Relaxed crystal structures

GaSe2 (C2/m), relaxed in r2SCAN+rVV10:
{"group": "C2/m", "cell": {"a": 6.87, "b": 3.675, "c": 10.848, "beta": 95.39}, "sites": [["Ga", "4i", 0.0092, 0, 0.2548], ["Se", "4i", 0.3221, 0, 0.8567], ["Se", "4i", 0.4007, 0, 0.4057]]}

GaS2 (C2/m), relaxed in r2SCAN+rVV10:
{"group": "C2/m", "cell": {"a": 6.49, "b": 3.491, "c": 10.316, "beta": 96.12}, "sites": [["Ga", "4i", 0.0177, 0, 0.2579], ["S", "4i", 0.3178, 0, 0.85], ["S", "4i", 0.4121, 0, 0.4111]]}

InS2 (C2/m), relaxed in r2SCAN+rVV10:
{"group": "C2/m", "cell": {"a": 6.94, "b": 3.754, "c": 10.558, "beta": 97.57}, "sites": [["In", "4i", 0.0311, 0, 0.2535], ["S", "4i", 0.3125, 0, 0.8599], ["S", "4i", 0.4183, 0, 0.4109]]}

InTe2 (C2/m), relaxed in r2SCAN+rVV10:
{"group": "C2/m", "cell": {"a": 7.838, "b": 4.217, "c": 11.866, "beta": 94.67}, "sites": [["In", "4i", 0.0116, 0, 0.2472], ["Te", "4i", 0.3199, 0, 0.874], ["Te", "4i", 0.3913, 0, 0.4034]]}

InTe2 (P-3m1), relaxed in r2SCAN+rVV10:
{"group": "P-3m1", "cell": {"a": 4.327, "c": 5.563}, "sites": [["In", "1a", 0, 0, 0], ["Te", "2d", "1/3", "2/3", 0.2939]]}

SnTe2 (P-3m1), relaxed in r2SCAN+rVV10:
{"group": "P-3m1", "cell": {"a": 4.137, "c": 6.532}, "sites": [["Sn", "1a", 0, 0, 0], ["Te", "2d", "1/3", "2/3", 0.2671]]}

InTe2 (P-3m1), relaxed in r2SCAN:
{"group": "P-3m1", "cell": {"a": 4.352, "c": 5.606}, "sites": [["In", "1a", 0, 0, 0], ["Te", "2d", "1/3", "2/3", 0.2921]]}
